Relaxed structures: F-43m YPtSb(110) on Pnma LaGaO3(100)

3 cells of YPtSb(110) on 2 of LaGaO3(100), with [1-1-2] along [010]; the film is strained by −3.1% and −3.4% in the plane and +3.0% along its normal. The learned potential PET-MAD placed the film on the substrate, for up to three pairs of terminations. DFT then relaxed up to 6 Å on each side of the interface, with the rest of the substrate held and the rest of the film rigid, and the same atoms of each slab alone.

The interface (28 Ga, 28 La, 84 O, 30 Pt, 30 Sb and 30 Y atoms), relaxed in r2SCAN+rVV10:
230
Lattice="0 7.7711 0 -11.0206 0 0 0 0 56" pbc="T T F"
O -9.989 3.967 6.936
O -4.479 3.967 6.936
O -9.992 7.688 6.936
O -4.482 7.688 6.936
La -10.861 1.944 7.783
La -5.35 1.944 7.783
O -7.857 5.83 7.788
O -2.346 5.83 7.788
O -8.425 1.939 7.964
O -2.915 1.939 7.964
Ga -8.406 3.963 7.977
Ga -2.895 3.963 7.977
La -10.96 5.83 7.999
La -5.449 5.83 7.999
Ga -8.407 7.696 7.977
Ga -2.897 7.696 7.977
O -6.728 0.219 9.037
O -1.217 0.219 9.037
O -6.729 3.667 9.034
O -1.219 3.667 9.034
O -9.432 4.148 9.571
O -3.922 4.148 9.571
O -9.433 7.505 9.569
O -3.923 7.505 9.569
La -8.18 1.942 10.492
La -2.67 1.942 10.492
O -10.674 1.943 10.633
O -5.163 1.943 10.633
O -5.868 5.828 10.642
O -0.358 5.828 10.642
Ga -5.513 3.898 10.652
Ga -0.003 3.898 10.652
Ga -5.513 7.759 10.652
Ga -0.003 7.759 10.652
La -8.272 5.828 10.846
La -2.761 5.828 10.846
O -7.015 0.286 11.896
O -1.505 0.286 11.896
O -7.015 3.598 11.896
O -1.505 3.598 11.896
O -9.787 4.173 12.198
O -4.277 4.173 12.198
O -9.787 7.484 12.198
O -4.277 7.484 12.198
La -5.539 1.943 13.302
La -0.028 1.943 13.302
Ga -8.265 0 13.424
Ga -2.755 0 13.424
Ga -8.265 3.886 13.424
Ga -2.755 3.886 13.424
O -7.884 5.828 13.374
O -2.374 5.828 13.374
O -8.647 1.943 13.473
O -3.137 1.943 13.473
La -10.992 5.828 13.546
La -5.482 5.828 13.546
O -6.744 0.287 14.65
O -1.233 0.287 14.65
O -6.744 3.599 14.65
O -1.233 3.599 14.65
O -9.499 4.173 14.943
O -3.988 4.173 14.943
O -9.499 7.484 14.943
O -3.988 7.484 14.943
La -8.237 1.943 16.047
La -2.727 1.943 16.047
O -5.892 5.828 16.119
O -0.382 5.828 16.119
Ga -5.51 0 16.169
Ga 0 0 16.169
O -10.639 1.943 16.219
O -5.129 1.943 16.219
Ga -5.51 3.886 16.169
Ga 0 3.886 16.169
La -8.294 5.828 16.291
La -2.784 5.828 16.291
O -7.032 0.287 17.395
O -1.522 0.287 17.395
O -7.032 3.599 17.395
O -1.522 3.599 17.395
O -9.787 4.173 17.688
O -4.277 4.173 17.688
O -9.787 7.484 17.688
O -4.277 7.484 17.688
La -5.539 1.943 18.793
La -0.028 1.943 18.793
Ga -8.265 0 18.915
Ga -2.755 0 18.915
Ga -8.265 3.886 18.915
Ga -2.755 3.886 18.915
O -7.884 5.828 18.865
O -2.374 5.828 18.865
O -8.647 1.943 18.964
O -3.137 1.943 18.964
La -10.992 5.828 19.036
La -5.482 5.828 19.036
O -6.732 0.228 20.129
O -6.733 3.632 20.084
O -1.272 0.271 20.189
O -1.301 3.623 20.237
O -9.572 4.216 20.323
O -9.526 7.474 20.425
O -3.988 7.483 20.413
O -3.967 4.144 20.467
O -10.648 1.942 21.614
La -8.234 1.911 21.612
O -5.112 1.939 21.643
La -2.715 2.003 21.594
Ga -5.51 3.817 21.577
Ga -10.982 3.852 21.644
O -5.733 5.776 21.643
Ga -5.477 0.015 21.662
Ga -0.004 0.042 21.67
La -8.242 5.827 21.701
O -0.386 5.844 21.709
La -2.805 5.843 21.761
O -6.996 0.177 22.831
O -6.953 3.666 22.765
O -9.611 4.067 22.937
O -1.479 0.486 23.002
O -4.19 7.516 23.131
O -1.304 3.559 23.205
O -9.844 7.616 23.219
O -4.065 3.91 23.432
O -8.089 5.829 24.121
O -8.423 1.867 24.221
La -5.638 5.671 24.245
O -2.358 5.937 24.211
La -10.898 5.762 24.278
Ga -2.702 0.005 24.368
La -10.821 1.929 24.37
La -5.695 1.942 24.354
Ga -8.244 3.86 24.402
Ga -8.199 7.699 24.603
Ga -2.569 4.058 24.703
O -3.51 1.503 25.122
O -6.649 3.857 25.341
O -9.849 3.954 25.452
O -6.349 7.602 25.47
O -1.364 0.316 25.87
Pt -9.468 7.385 26.891
Y -2.741 1.752 27.134
Pt -1.853 4.371 27.179
Y -9.951 4.448 27.487
Sb -4.646 4.477 27.49
Sb -0.941 6.848 27.506
Y -6.652 6.997 27.505
Sb -8.232 1.907 27.585
Pt -5.516 1.842 27.829
Pt -1.784 0.45 29.738
Y -9.988 0.375 29.787
Sb -0.898 3.038 29.754
Y -2.707 5.553 29.816
Sb -4.518 0.449 29.855
Pt -5.476 5.701 29.903
Pt -9.203 3.027 29.965
Y -6.381 3.063 29.96
Sb -8.234 5.619 29.987
Y -2.702 1.73 32.264
Sb -8.24 1.776 32.263
Pt -5.485 1.772 32.264
Y -10.049 4.321 32.264
Sb -4.566 4.367 32.263
Pt -1.811 4.362 32.264
Y -6.375 6.911 32.264
Pt -9.158 6.953 32.264
Sb -0.893 6.957 32.263
Y -10.049 0.435 34.655
Sb -4.566 0.481 34.654
Pt -1.811 0.477 34.655
Y -6.375 3.025 34.655
Pt -9.158 3.067 34.655
Sb -0.893 3.071 34.654
Y -2.702 5.616 34.655
Sb -8.24 5.662 34.654
Pt -5.485 5.657 34.655
Y -2.702 1.73 37.045
Sb -8.24 1.776 37.045
Pt -5.485 1.772 37.046
Y -10.049 4.321 37.045
Sb -4.566 4.367 37.045
Pt -1.811 4.362 37.046
Y -6.375 6.911 37.045
Pt -9.158 6.953 37.046
Sb -0.893 6.957 37.045
Y -10.049 0.435 39.436
Sb -4.566 0.481 39.436
Pt -1.811 0.477 39.437
Y -6.375 3.025 39.436
Pt -9.158 3.067 39.437
Sb -0.893 3.071 39.436
Y -2.702 5.616 39.436
Sb -8.24 5.662 39.436
Pt -5.485 5.657 39.437
Y -2.702 1.73 41.827
Sb -8.24 1.776 41.826
Pt -5.485 1.772 41.827
Y -10.049 4.321 41.827
Sb -4.566 4.367 41.826
Pt -1.811 4.362 41.827
Y -6.375 6.911 41.827
Pt -9.158 6.953 41.827
Sb -0.893 6.957 41.826
Y -10.049 0.435 44.218
Sb -4.566 0.481 44.217
Pt -1.811 0.477 44.218
Y -6.375 3.025 44.218
Pt -9.158 3.067 44.218
Sb -0.893 3.071 44.217
Y -2.702 5.616 44.218
Sb -8.24 5.662 44.217
Pt -5.485 5.657 44.218
Y -2.712 1.745 46.589
Sb -8.234 1.767 46.597
Pt -5.504 1.802 46.621
Y -10.06 4.336 46.589
Sb -4.56 4.357 46.597
Pt -1.831 4.392 46.621
Y -6.386 6.926 46.589
Sb -0.887 6.948 46.597
Pt -9.178 6.983 46.621
Pt -1.842 0.514 48.811
Pt -9.189 3.105 48.811
Pt -5.515 5.695 48.811
Y -10.046 0.426 49.011
Y -6.372 3.017 49.011
Y -2.699 5.607 49.011
Sb -4.57 0.484 49.114
Sb -0.896 3.075 49.114
Sb -8.244 5.665 49.114

The strained slab of F-43m YPtSb(110) alone (30 Pt, 30 Sb and 30 Y atoms), relaxed in r2SCAN+rVV10:
90
Lattice="0 7.7711 0 -11.0206 0 0 0 0 35.84" pbc="T T F"
Sb -8.222 1.765 7.016
Sb -4.548 4.356 7.016
Sb -0.875 6.946 7.016
Y -2.672 1.698 7.178
Y -10.018 4.288 7.178
Y -6.345 6.879 7.178
Pt -5.46 1.751 7.386
Pt -1.787 4.342 7.386
Pt -9.134 6.932 7.386
Y -10.025 0.405 9.554
Sb -4.522 0.422 9.552
Pt -1.813 0.482 9.565
Y -6.351 2.995 9.554
Sb -0.848 3.013 9.552
Pt -9.16 3.072 9.565
Sb -8.195 5.603 9.552
Y -2.678 5.585 9.554
Pt -5.487 5.662 9.565
Sb -8.212 1.742 11.944
Pt -5.457 1.738 11.944
Y -2.674 1.696 11.944
Y -10.021 4.286 11.944
Sb -4.539 4.332 11.944
Pt -1.783 4.328 11.944
Pt -9.13 6.918 11.944
Y -6.347 6.877 11.944
Sb -0.865 6.923 11.944
Y -10.021 0.401 14.335
Sb -4.539 0.447 14.334
Pt -1.783 0.442 14.335
Pt -9.13 3.033 14.335
Y -6.347 2.991 14.335
Sb -0.865 3.037 14.334
Sb -8.212 5.628 14.334
Pt -5.457 5.623 14.335
Y -2.674 5.582 14.335
Sb -8.212 1.742 16.725
Pt -5.457 1.738 16.726
Y -2.674 1.696 16.726
Y -10.021 4.286 16.726
Sb -4.539 4.332 16.725
Pt -1.783 4.328 16.726
Pt -9.13 6.918 16.726
Y -6.347 6.877 16.726
Sb -0.865 6.923 16.725
Y -10.021 0.401 19.116
Sb -4.539 0.447 19.116
Pt -1.783 0.442 19.117
Pt -9.13 3.033 19.117
Y -6.347 2.991 19.116
Sb -0.865 3.037 19.116
Sb -8.212 5.628 19.116
Pt -5.457 5.623 19.117
Y -2.674 5.582 19.116
Sb -8.212 1.742 21.507
Pt -5.457 1.738 21.508
Y -2.674 1.696 21.507
Y -10.021 4.286 21.507
Sb -4.539 4.332 21.507
Pt -1.783 4.328 21.508
Pt -9.13 6.918 21.508
Y -6.347 6.877 21.507
Sb -0.865 6.923 21.507
Y -10.021 0.401 23.898
Sb -4.539 0.447 23.898
Pt -1.783 0.442 23.898
Pt -9.13 3.033 23.898
Y -6.347 2.991 23.898
Sb -0.865 3.037 23.898
Sb -8.212 5.628 23.898
Pt -5.457 5.623 23.898
Y -2.674 5.582 23.898
Sb -8.206 1.732 26.277
Y -2.685 1.711 26.27
Pt -5.476 1.768 26.302
Y -10.032 4.301 26.27
Sb -4.532 4.323 26.277
Pt -1.803 4.358 26.302
Pt -9.15 6.948 26.302
Y -6.358 6.892 26.27
Sb -0.859 6.913 26.277
Pt -1.814 0.48 28.492
Pt -9.161 3.07 28.492
Pt -5.487 5.661 28.492
Y -10.018 0.392 28.692
Y -6.345 2.982 28.692
Y -2.671 5.573 28.692
Sb -4.542 0.45 28.794
Sb -0.869 3.04 28.794
Sb -8.216 5.631 28.794

The interface (28 Ga, 28 La, 84 O, 30 Pt, 30 Sb and 30 Y atoms), relaxed in r2SCAN+rVV10:
230
Lattice="0 7.7711 0 -11.0206 0 0 0 0 56" pbc="T T F"
O -6.276 7.749 6.908
O -0.766 7.749 6.908
O -9.995 3.901 6.955
O -4.485 3.901 6.955
La -10.893 1.846 7.937
O -8.483 1.768 7.862
La -5.383 1.846 7.937
O -2.973 1.768 7.862
O -8.071 5.832 7.901
O -2.561 5.832 7.901
Ga -7.904 7.728 7.89
Ga -2.393 7.728 7.89
Ga -8.439 3.889 7.974
Ga -2.929 3.889 7.974
La -10.986 5.755 7.991
La -5.476 5.755 7.991
O -6.765 3.638 8.919
O -1.255 3.638 8.919
O -9.721 7.517 9.29
O -4.211 7.517 9.29
O -7.003 0.18 9.512
O -1.493 0.18 9.512
O -9.43 4.049 9.602
O -3.92 4.049 9.602
La -8.242 1.924 10.596
La -2.731 1.924 10.596
O -5.886 5.769 10.634
O -0.376 5.769 10.634
O -10.714 1.94 10.687
O -5.204 1.94 10.687
Ga -11.012 3.883 10.716
Ga -5.502 3.883 10.716
La -8.304 5.895 10.749
La -2.794 5.895 10.749
Ga -5.53 7.729 10.706
Ga -0.02 7.729 10.706
O -7.041 3.593 11.888
O -1.53 3.593 11.888
O -6.975 0.281 12.037
O -1.465 0.281 12.037
O -9.787 4.173 12.216
O -4.277 4.173 12.216
O -9.787 7.484 12.216
O -4.277 7.484 12.216
La -5.539 1.943 13.32
La -0.028 1.943 13.32
Ga -8.265 0 13.442
Ga -2.755 0 13.442
Ga -8.265 3.886 13.442
Ga -2.755 3.886 13.442
O -7.884 5.828 13.393
O -2.374 5.828 13.393
O -8.647 1.943 13.492
O -3.137 1.943 13.492
La -10.992 5.828 13.564
La -5.482 5.828 13.564
O -6.744 0.287 14.668
O -1.233 0.287 14.668
O -6.744 3.599 14.668
O -1.233 3.599 14.668
O -9.499 4.173 14.962
O -3.988 4.173 14.962
O -9.499 7.484 14.962
O -3.988 7.484 14.962
La -8.237 1.943 16.066
La -2.727 1.943 16.066
O -5.892 5.828 16.138
O -0.382 5.828 16.138
Ga -5.51 0 16.188
Ga 0 0 16.188
O -10.639 1.943 16.237
O -5.129 1.943 16.237
Ga -5.51 3.886 16.188
Ga 0 3.886 16.188
La -8.294 5.828 16.309
La -2.784 5.828 16.309
O -7.032 0.287 17.414
O -1.522 0.287 17.414
O -7.032 3.599 17.414
O -1.522 3.599 17.414
O -9.787 4.173 17.707
O -4.277 4.173 17.707
O -9.787 7.484 17.707
O -4.277 7.484 17.707
La -5.539 1.943 18.811
La -0.028 1.943 18.811
Ga -8.265 0 18.933
Ga -2.755 0 18.933
Ga -8.265 3.886 18.933
Ga -2.755 3.886 18.933
O -7.884 5.828 18.883
O -2.374 5.828 18.883
O -8.647 1.943 18.983
O -3.137 1.943 18.983
La -10.992 5.828 19.055
La -5.482 5.828 19.055
O -6.69 3.61 20.096
O -1.21 3.627 20.101
O -6.774 0.276 20.215
O -1.262 0.308 20.176
O -9.516 7.527 20.433
O -9.473 4.146 20.482
O -3.956 4.153 20.521
O -3.999 7.459 20.456
La -8.291 1.91 21.536
La -2.678 1.976 21.557
O -0.348 5.869 21.566
O -10.732 1.948 21.667
O -5.07 1.946 21.744
Ga -5.516 3.892 21.658
Ga -0.023 3.943 21.659
O -5.881 5.822 21.662
Ga -5.479 7.762 21.685
Ga -0.009 7.761 21.659
La -8.309 5.882 21.796
La -2.795 5.752 21.916
O -7.055 3.557 22.731
O -1.57 3.767 22.793
O -1.487 0.104 22.992
O -6.934 0.333 23.019
O -9.871 4.266 23.241
O -4.282 7.392 23.225
O -9.731 7.557 23.208
O -4.329 4.206 23.445
La -0.158 1.992 24.114
O -2.995 1.901 24.238
La -5.491 1.986 24.236
O -8.819 2.107 24.218
Ga -8.208 3.883 24.222
O -7.957 5.786 24.192
Ga -2.864 0.041 24.41
Ga -8.259 0.245 24.504
La -5.667 5.853 24.613
La -0.018 5.937 24.556
O -2.373 6.041 24.898
Ga -2.976 3.711 25.003
O -6.677 3.707 25.339
O -1.04 3.657 25.486
O -0.21 0.311 25.783
O -4.09 7.628 25.972
Pt -7.215 0.345 26.754
Y -2.893 6.146 27.203
Y -6.763 3.283 27.417
Pt -3.874 3.505 27.383
Y -10.023 0.718 27.462
Sb -8.425 5.788 27.489
Sb -4.777 0.957 27.602
Sb -1.138 3.539 27.586
Pt -0.111 5.945 27.836
Y -6.704 7.352 29.738
Pt -0.143 2.071 29.816
Y -2.938 2.183 29.845
Sb -4.758 4.739 29.761
Pt -3.882 7.341 29.767
Sb -8.402 2.123 29.934
Pt -7.469 4.718 29.924
Sb -1.126 7.319 29.887
Y -10.237 4.707 29.963
Pt -7.503 0.826 32.24
Sb -4.748 0.821 32.239
Y -10.286 0.867 32.24
Pt -3.829 3.416 32.24
Sb -1.074 3.412 32.239
Y -6.612 3.458 32.24
Sb -8.421 6.002 32.239
Y -2.939 6.048 32.24
Pt -0.156 6.006 32.24
Sb -8.421 2.116 34.63
Pt -0.156 2.121 34.631
Y -2.939 2.163 34.631
Pt -7.503 4.711 34.631
Sb -4.748 4.707 34.63
Y -10.286 4.753 34.631
Y -6.612 7.343 34.631
Pt -3.829 7.302 34.631
Sb -1.074 7.297 34.63
Pt -7.503 0.826 37.022
Sb -4.748 0.821 37.021
Y -10.286 0.867 37.022
Pt -3.829 3.416 37.022
Sb -1.074 3.412 37.021
Y -6.612 3.458 37.022
Sb -8.421 6.002 37.021
Y -2.939 6.048 37.022
Pt -0.156 6.006 37.022
Sb -8.421 2.116 39.412
Pt -0.156 2.121 39.413
Y -2.939 2.163 39.412
Pt -7.503 4.711 39.413
Sb -4.748 4.707 39.412
Y -10.286 4.753 39.412
Y -6.612 7.343 39.412
Pt -3.829 7.302 39.413
Sb -1.074 7.297 39.412
Pt -7.503 0.826 41.803
Sb -4.748 0.821 41.803
Y -10.286 0.867 41.803
Pt -3.829 3.416 41.803
Sb -1.074 3.412 41.803
Y -6.612 3.458 41.803
Sb -8.421 6.002 41.803
Y -2.939 6.048 41.803
Pt -0.156 6.006 41.803
Sb -8.421 2.116 44.193
Pt -0.156 2.121 44.194
Y -2.939 2.163 44.194
Pt -7.503 4.711 44.194
Sb -4.748 4.707 44.193
Y -10.286 4.753 44.194
Y -6.612 7.343 44.194
Pt -3.829 7.302 44.194
Sb -1.074 7.297 44.193
Pt -7.484 0.796 46.598
Sb -4.754 0.831 46.573
Y -10.275 0.852 46.565
Y -6.602 3.442 46.565
Pt -3.81 3.386 46.598
Sb -1.08 3.421 46.573
Sb -8.427 6.011 46.573
Y -2.928 6.033 46.565
Pt -0.136 5.976 46.598
Pt -0.125 2.083 48.787
Pt -7.472 4.674 48.787
Pt -3.799 7.264 48.787
Y -2.942 2.171 48.987
Y -10.289 4.761 48.987
Y -6.615 7.352 48.987
Sb -8.418 2.113 49.09
Sb -4.744 4.704 49.09
Sb -1.07 7.294 49.09
